Relaxed structures: amorphous Ta44Si29Al21Ti6 oxide

A learned potential made each cell by melting and quenching, and DFT then relaxed it at 0 K.

A cell of the glass, with its volume free (Al6O66Si9Ta14Ti2), relaxed in r2SCAN+rVV10:
97
Lattice="11.3306 0 0 0 11.3306 0 0 0 11.3306" pbc="T T T"
O 9.59 4.33 0.019
O 1.795 7.287 0.001
O 4.841 1.38 0.097
O 5.111 8.191 0.142
O 9.995 1.38 0.294
Al 8.916 6.006 0.322
O 9.377 7.767 0.255
O 11.054 9.941 0.326
O 3.535 10.356 0.299
Ta 4.156 3.654 0.515
O 7.156 6.082 0.5
O 3.72 5.519 0.567
O 8.411 10.67 0.796
Al 9.855 2.918 1.018
Si 4.411 0.146 1.051
Si 2.425 6.342 1.131
Ta 9.708 9.201 1.334
O 0.305 2.907 1.4
Ta 6.241 7.365 1.378
O 1.368 5.235 1.665
O 5.728 10.809 1.731
O 7.455 8.622 2.048
O 9.271 6.025 2.137
O 3.436 0.702 2.244
O 4.268 3.208 2.297
O 2.837 7.211 2.429
O 8.952 2.99 2.453
Si 0.828 3.99 2.534
O 10.772 8.215 2.635
O 5.296 6.495 2.773
Ta 7.266 10.684 2.859
O 9.224 10.258 3.121
O 10.963 4.649 3.417
O 1.875 3.207 3.485
O 7.091 1.106 3.561
Ta 3.329 1.95 3.622
Ta 10.315 6.625 3.561
Si 3.941 6.985 3.601
Ti 8.948 3.873 3.964
O 7.171 3.657 4.321
O 4.322 8.364 4.274
O 6.621 9.907 4.357
O 4.897 2.204 4.613
Si 6.531 2.216 4.647
O 3.335 5.936 4.732
O 0.599 6.752 4.685
Al 9.938 9.831 4.704
O 2.511 0.699 4.799
O 9.009 5.734 4.82
O 9.437 8.079 4.885
O 9.829 2.853 5.142
O 0.303 10.158 5.081
Al 5.749 8.629 5.218
O 6.877 7.319 5.274
Si 8.368 7.017 5.674
O 9.196 11.052 5.708
Ta 1.758 5.951 5.861
O 6.94 1.88 6.165
O 1.048 4.346 6.233
Ta 1.364 11.227 6.169
O 0.84 1.653 6.505
Ti 10.785 2.87 6.663
O 4.976 0.321 6.844
O 5.17 9.01 6.777
O 2.786 10.296 7.041
O 8.632 6.815 7.236
Si 6.258 1.129 7.425
O 1.633 7.009 7.423
Si 4.389 10.246 7.359
O 9.396 9.292 7.628
Ta 9.219 11.197 7.553
O 9.812 1.688 7.65
O 10.132 4.303 7.727
O 7.389 0.057 7.93
O 0.182 10.849 7.892
O 5.786 2.058 8.617
Ta 9.025 7.849 8.831
O 4.618 10.168 9.005
Ta 1.459 7.384 9.348
O 3.416 7.468 9.32
O 11.067 8.332 9.374
Ta 10.515 4.578 9.503
O 0.72 5.645 9.565
O 7.56 8.438 9.568
O 1.945 9.397 9.735
O 9.617 11.021 9.719
O 9.264 6.086 9.795
Ta 0.295 10.446 9.796
O 0.069 3.011 9.916
Al 6.079 2.05 10.305
Ta 3.876 9.051 10.268
O 1.136 0.581 10.489
O 7.603 1.343 10.608
O 5.739 3.672 10.884
Si 8.85 0.455 10.988
Al 1.008 2.204 11.122
O 2.583 2.936 11.192

A cell of the glass, with its volume free (Al7O65Si9Ta13Ti2), relaxed in r2SCAN+rVV10:
96
Lattice="10.8608 0 0 0 10.8608 0 0 0 10.8608" pbc="T T T"
Ta 8.062 7.458 0.011
O 1.928 0.791 0.107
Si 0.292 8.55 0.123
O 8.222 9.297 0.065
O 10.147 7.259 0.304
O 5.308 10.083 0.329
O 9.559 0.808 0.474
O 9.767 4.602 0.702
Ti 6.123 0.793 0.863
Ta 0.508 5.451 1.157
O 5.311 2.386 1.325
O 0.371 9.348 1.533
Ta 3.615 3.49 1.582
O 7.736 6.662 1.646
Si 1.96 0.875 1.727
O 3.996 5.355 1.778
O 1.602 4.019 1.953
O 7.481 1.368 2.091
O 0.558 1.612 2.217
O 1.103 6.916 2.214
Ta 9.501 0.684 2.33
O 3.599 7.895 2.332
O 3.011 1.893 2.383
O 2.503 10.374 2.363
O 6.877 4.308 2.504
Ta 1.888 8.605 2.684
Si 7.128 5.856 2.945
O 8.469 10.054 2.911
Si 4.159 6.484 2.962
Ta 6.37 2.618 3.247
O 10.529 4.94 3.193
O 5.732 6.576 3.311
O 9.441 2.263 3.467
Ta 0.369 3.226 3.541
O 5.48 0.86 3.712
O 4.563 3.458 3.699
O 10.661 10.77 3.835
O 8.17 5.903 4.152
O 9.959 7.94 4.187
O 3.281 6.156 4.268
O 2.015 3.212 4.486
O 1.887 8.757 4.552
Ta 9.329 9.693 4.617
Ti 9.928 6.228 4.674
O 4.555 9.219 4.726
O 7.251 2.751 4.823
Si 3.569 3.239 5.024
O 0.871 6.264 5.155
Ta 4.825 0.185 5.342
O 10.391 3.32 5.341
O 7.557 9.162 5.349
Al 8.846 2.26 5.427
Si 3.164 8.947 5.568
O 8.76 0.516 5.684
O 3.978 1.857 5.713
O 3.672 4.424 6.112
Ta 2.453 5.919 6.072
O 3.138 10.407 6.264
O 9.452 5.837 6.544
O 3.236 7.649 6.529
O 9.893 9.365 6.606
O 6.14 0.136 6.711
Al 10.24 4.226 6.923
O 1.127 4.672 6.973
O 8.769 3.095 7.07
Ta 7.742 9.761 7.113
O 6.996 4.981 7.535
Al 8.093 6.3 7.65
O 7.772 8.006 7.722
O 6.28 2.393 7.871
Si 7.411 3.489 8.007
O 1.386 8.828 7.981
Ta 0.09 10.092 8.069
O 1.121 0.791 8.309
O 2.305 6.167 8.287
O 8.904 10.803 8.413
Al 5.889 0.857 8.526
O 2.12 3.335 8.667
O 10.532 4.442 8.747
Si 1.367 4.8 8.702
O 6.306 9.907 8.769
Al 2.529 7.844 8.947
O 4.177 0.975 8.956
O 4.051 8.587 9.231
Ta 2.541 1.68 9.386
O 8.525 6.18 9.448
O 7.994 3.475 9.517
O 10.524 9.568 9.848
Al 9.215 4.564 9.932
Si 5.415 9.037 9.892
O 6.998 0.968 10.173
Al 8.595 10.841 10.151
O 6.261 7.692 10.305
O 1.358 5.21 10.38
O 1.722 8.026 10.51
O 3.286 3.018 10.733

A cell of the glass, with its volume free (Al6O66Si9Ta14Ti2), relaxed in r2SCAN+rVV10:
97
Lattice="11.1504 0 0 0 11.1504 0 0 0 11.1504" pbc="T T T"
O 4.635 4.077 0.172
Al 7.29 5.896 0.236
O 9.045 5.932 0.319
O 3.705 0.104 0.426
Al 1.614 7.571 0.469
Al 2.203 0.929 0.636
Ta 6.274 3.062 0.797
O 7.239 9.541 1.006
O 2.569 2.717 1.054
O 8.047 2.934 1.509
O 0.737 8.675 1.518
O 6.737 4.997 1.653
O 1.278 0.252 1.9
O 2.018 6.652 1.909
O 9.599 10.463 2.128
Al 0.124 10.143 2.199
O 5.423 2.282 2.252
Si 2.584 3.076 2.747
Ta 7.909 9.931 2.698
Ta 8.101 4.209 3.009
O 1.097 3.525 3.235
O 3.568 4.257 3.175
O 7.285 0.446 3.265
O 2.855 1.612 3.332
Ta 1.623 7.836 3.315
O 6.163 9.007 3.367
O 3.227 9.178 3.448
O 9.768 3.623 3.698
O 8.158 6.021 3.651
Ti 2.431 10.978 3.689
O 0.887 9.822 3.78
O 8.613 8.644 3.93
O 4.673 0.071 3.99
Ta 5.912 1.575 4.059
O 6.981 3.316 4.129
O 11.131 7.262 4.116
O 2.474 6.68 4.49
Al 3.189 5.15 4.623
Ta 4.877 9.351 4.585
Si 8.219 7.264 4.69
Ta 0.114 3.424 4.878
O 4.644 2.533 5.27
O 0.842 1.719 5.429
O 6.803 7.435 5.476
O 2.557 10.957 5.514
Si 10.839 6.723 5.626
O 4.281 7.852 5.629
O 6.686 1.107 5.739
O 2.306 4.009 5.707
O 11.143 5.117 5.66
O 4.486 5.213 5.913
O 9.257 6.922 5.864
O 9.772 2.747 6.167
O 5.603 9.997 6.24
Si 1.731 0.822 6.477
Ta 5.456 6.728 6.601
Ta 3.817 3.267 6.682
O 0.489 7.465 6.792
Si 6.394 0.078 6.944
O 2.796 1.819 7.243
O 6.88 5.521 7.352
O 7.839 10.669 7.395
O 0.894 0.087 7.59
Ta 9.487 2.459 7.921
O 9.969 9.232 7.882
O 7.556 2.318 7.963
O 5.076 3.68 8.099
O 5.54 0.617 8.197
O 4.975 7.468 8.266
O 0.199 2.724 8.44
Ta 6.951 4.055 8.472
O 2.169 8.006 8.47
Si 8.894 10.238 8.505
Ta 0.162 8.028 8.62
O 9.049 4.147 8.684
O 9.932 6.684 8.795
O 9.731 0.525 8.897
O 3.392 10.426 9.04
Al 0.37 0.056 9.215
Ta 3.7 8.592 9.273
O 0.439 9.584 9.837
O 8.17 9.553 9.772
O 3.697 2.019 9.909
Si 0.772 3.003 9.918
O 2.139 3.925 9.929
Ta 4.75 0.403 9.982
O 5.557 9.652 10.128
Ti 10.246 5.614 10.233
O 6.927 4.478 10.304
O 1.033 1.371 10.402
O 0.589 6.835 10.385
O 10.877 3.888 10.736
O 6.768 7.388 10.727
Si 6.945 8.974 10.67
O 6.187 1.572 10.774
Si 3.364 3.316 10.798
O 3.168 8.069 10.952

A cell of the glass, with its volume free (Al7O65Si9Ta13Ti2), relaxed in r2SCAN+rVV10:
96
Lattice="11.0799 0 0 0 11.0799 0 0 0 11.0799" pbc="T T T"
O 9.764 7.881 0.157
Si 8.323 8.688 0.232
O 7.044 2.72 0.338
Al 1.518 10.494 0.27
O 8.555 10.202 0.645
Ta 9.728 6.046 0.652
Ta 4.861 2.815 0.807
O 0.996 2.95 0.814
O 3.002 0.113 0.9
O 0.033 10.605 1.31
O 8.589 4.659 1.441
O 7.553 7.83 1.437
O 5.791 4.382 1.52
O 5.409 1.218 1.612
Si 7.3 3.74 1.633
O 5.263 9.282 1.586
O 3.339 3.104 1.892
Ti 4.39 10.834 1.895
Si 1.792 2.727 2.182
O 9.963 6.621 2.523
O 1.647 1.208 2.792
Al 10.973 0.245 2.918
O 10.296 1.955 2.88
Ta 6.522 8.595 2.853
O 7.352 2.949 3.096
O 1.281 3.632 3.464
O 6.938 10.249 3.53
O 3.842 10.75 3.679
O 5.154 7.581 3.767
O 7.278 5.409 4.048
Ta 8.947 6.429 4.063
O 9.456 4.455 4.203
O 7.94 7.998 4.182
O 9.638 10.947 4.224
O 0.944 10.44 4.253
Ta 10.651 2.921 4.396
O 2.575 5.818 4.39
Ta 2.486 0.55 4.574
O 3.216 2.318 4.755
Ta 7.666 3.65 4.84
Al 7.981 10.726 4.874
Ta 3.994 6.879 5.046
O 0.588 1.532 5.283
Ta 2.613 4.054 5.284
O 9.028 2.445 5.443
O 4.536 4.857 5.404
O 10.181 6.604 5.469
O 2.824 8.259 5.606
O 6.831 0.606 5.733
O 0.596 4.347 5.66
Ta 10.803 10.772 5.931
O 6.319 3.048 6.228
Si 0.024 5.672 6.44
O 8.934 10.09 6.361
O 2.612 11.07 6.424
O 7.672 5.059 6.518
O 0.431 9.112 6.5
O 4.894 6.845 6.726
O 1.278 6.576 6.841
Si 1.698 8.142 6.796
Si 6.255 1.494 6.917
Ta 5.724 5.088 7.029
O 2.706 3.854 7.08
O 4.685 1.282 7.271
O 10.894 0.659 7.499
O 10.259 5.139 7.692
O 6.61 9.079 7.717
Si 3.364 0.52 7.795
O 9.025 7.431 7.878
Ta 8.454 9.169 8.068
O 2.314 8.405 8.213
O 7.044 1.294 8.323
O 4.869 4.161 8.303
Ta 8.522 5.532 8.368
O 6.596 6.248 8.449
O 2.411 1.685 8.47
Al 3.319 3.357 8.8
O 8.161 3.712 8.835
Al 0.616 1.444 8.859
Al 6.051 7.913 8.938
O 3.643 10.465 8.884
O 9.502 10.015 9.312
O 0.18 3.029 9.398
Si 3.191 8.965 9.445
O 4.514 8.088 9.637
Ti 7.833 2.198 9.736
O 7.456 8.449 9.945
O 2.391 4.285 9.96
O 0.58 0.247 10.123
O 4.352 2.55 10.168
O 8.614 5.856 10.209
O 9.251 1.433 10.337
Si 0.957 3.865 10.518
O 2.217 9.045 10.71
Al 9.95 10.943 10.834
O 0.158 5.219 11.065

A cell of the glass, with its volume free (Al7O68Si9Ta15Ti), relaxed in r2SCAN+rVV10:
100
Lattice="11.1051 0 0 0 11.1051 0 0 0 11.1051" pbc="T T T"
Si 1.286 1.831 0.004
Al 6.978 2.653 0.383
Si 2.715 10.413 0.354
O 9.587 0.41 0.482
O 5.494 6.534 0.64
O 8.606 7.03 0.763
O 0.104 6.864 0.931
O 7.241 10.132 0.881
O 3.695 0.36 1.132
O 6.24 3.88 1.405
O 1.956 9.515 1.487
O 1.625 1.967 1.609
Ta 1.671 5.966 1.663
O 7.387 1.623 1.825
O 3.292 4.754 1.853
Ta 5.09 5.2 1.892
Ta 8.747 10.924 1.976
O 9.457 9.177 2.146
O 0.555 4.756 2.582
Ta 8.584 7.524 2.642
Ta 3.084 1.447 2.73
O 6.829 7.903 2.671
O 2.312 7.216 2.793
O 4.317 9.21 2.79
O 4.983 1.747 2.991
O 8.908 5.627 3.071
Si 6.504 1.283 3.217
O 6.828 10.776 3.241
Ta 2.549 9.122 3.326
Al 5.936 9.234 3.348
O 9.543 0.673 3.412
O 5.556 5.636 3.668
O 2.616 11.096 3.728
O 2.719 2.859 4.062
Ta 10.377 5.028 4.054
O 0.677 9.283 4.168
O 10.312 3.226 4.423
O 0.282 6.615 4.375
O 9.058 7.998 4.474
O 7.008 1.83 4.66
Al 10.088 1.572 4.784
O 5.881 8.815 5.002
O 3.048 8.259 5.093
Si 5.741 5.173 5.222
O 4.929 3.766 5.332
Ta 10.783 8.226 5.264
O 0.351 0.9 5.617
O 7.251 4.806 5.625
Ta 3.147 3.559 5.779
O 2.467 5.323 5.756
O 9.741 5.457 5.924
Si 7.427 1.229 6.153
O 9.045 1.297 6.186
O 5.086 6.283 6.231
Si 5.831 9.764 6.257
O 7.105 10.742 6.263
O 4.467 10.652 6.41
O 2.636 1.863 6.498
Ta 2.735 7.109 6.555
O 0.978 7.656 6.641
O 10.16 9.501 6.642
Si 8.373 5.267 6.735
Ta 10.908 0.035 7.161
Ti 3.171 0.411 7.336
O 6.632 1.898 7.38
O 7.767 6.599 7.415
Al 6.106 7.019 7.483
O 5.905 8.749 7.54
O 1.574 10.705 7.722
O 3.698 3.82 7.788
O 8.507 4.174 7.97
O 3.43 8.413 8.048
O 2.304 6.229 8.351
O 10.212 0.861 8.644
O 4.137 1.295 8.653
Al 6.229 1.153 8.911
O 5.156 6.631 8.914
Al 4.87 9.054 9.108
O 5.775 10.598 9.217
Ta 3.99 3.099 9.45
Si 8.467 4.509 9.554
Ta 2.282 7.603 9.577
O 7.823 0.682 9.731
O 0.493 8.014 9.679
O 9.703 5.558 9.815
O 9.038 8.8 9.918
O 7.119 5.262 10.024
Al 9.528 1.484 10.14
O 5.784 2.356 10.185
Si 5.644 5.883 10.234
O 6.202 8.451 10.157
Ta 7.44 9.835 10.206
O 3.379 9.335 10.338
O 2.42 2.801 10.368
O 4.598 4.638 10.43
O 8.448 3.114 10.469
Ta 9.983 7.247 10.609
O 1.642 0.279 10.677
O 10.982 2.375 10.661
O 2.549 6.547 11.085

A cell of the glass, with its volume free (Al6O68Si10Ta14Ti2), relaxed in r2SCAN+rVV10:
100
Lattice="11.0779 0 0 0 11.0779 0 0 0 11.0779" pbc="T T T"
O 6.699 3.903 0.219
O 6.595 6.631 0.392
O 0.728 7.971 0.363
O 8.005 10.74 0.641
O 3.182 5.848 0.653
O 5.494 9.421 0.658
O 9.129 2.132 0.849
O 4.348 3.243 0.762
O 1.477 3.703 1.007
O 1.643 10.321 1.246
Ta 4.92 6.887 1.289
O 3.215 8.178 1.345
O 8.966 5.119 1.446
Ta 10.858 4.338 1.453
Ta 6.485 10.66 1.641
O 5.861 1.328 1.664
Si 0.184 7.545 1.85
O 0.444 5.963 2.086
Ta 5.717 3.382 2.169
O 5.312 5.284 2.204
O 9.718 7.855 2.209
Si 2.316 9.216 2.228
Si 8.882 2.334 2.47
O 7.525 3.194 2.767
O 10.241 3.183 2.834
O 5.309 7.869 2.871
O 1.096 8.378 2.905
O 8.773 0.942 3.215
O 3.129 9.949 3.372
O 6.883 10.082 3.471
O 4.779 3.111 3.719
Si 9.29 7.956 3.785
O 7.76 7.453 3.967
O 9.511 9.434 4.314
Al 8.407 10.749 4.304
O 10.203 6.888 4.644
Ta 6.157 8.266 4.574
O 2.978 7.687 4.891
Al 4.547 3.783 5.293
Ta 3.037 9.62 5.262
O 2.564 0.425 5.405
O 10.884 4.102 5.412
O 3.444 5.06 5.472
O 5.344 6.837 5.47
O 4.839 9.587 5.473
Si 3.733 6.587 5.798
O 8.249 0.26 5.934
O 6.071 3.967 6.144
Ta 10.45 5.819 6.131
O 7.155 8.97 6.116
O 4.25 2.338 6.311
Si 2.862 1.498 6.549
O 1.215 6.301 6.48
O 10.326 1.713 6.645
O 1.689 2.612 6.625
Si 0.152 3.042 6.594
O 8.599 5.534 6.567
O 2.005 9.129 6.852
Si 8.798 1.322 7.02
Al 5.984 2.3 7.069
O 7.866 2.639 7.075
O 6.042 0.59 7.355
O 3.543 6.993 7.419
Ta 7.217 4.746 7.593
Ta 6.988 10.062 7.636
O 10.45 7.063 7.76
O 3.08 0.654 7.888
O 10.787 4.049 7.853
Ta 1.439 7.602 7.861
O 6.152 6.149 8.128
O 8.591 0.421 8.392
O 5.959 3.3 8.574
O 8.389 9.016 8.565
O 5.679 9.281 8.68
Al 4.565 6.458 8.805
O 0.334 8.954 8.986
Ti 9.719 8.089 9.145
O 8.18 4.651 9.229
Si 11.003 3.565 9.431
O 1.845 6.642 9.407
Si 3.249 0.92 9.466
O 1.526 3.55 9.537
O 4.019 4.948 9.462
O 10.195 2.161 9.559
O 3.775 2.425 9.726
O 1.726 0.642 10.009
O 2.677 9.12 9.988
Al 4.59 9.374 10.119
O 4.381 0.05 10.152
O 7.062 1.46 10.164
Ti 5.745 2.667 10.26
O 4.43 7.489 10.275
Ta 8.924 0.951 10.402
O 9.085 7.004 10.414
Ta 1.018 10.076 10.55
O 10.438 4.535 10.609
O 10.257 10.618 10.59
Ta 2.964 4.079 10.732
Al 2.516 7.423 10.863
Ta 8.038 5.482 10.981
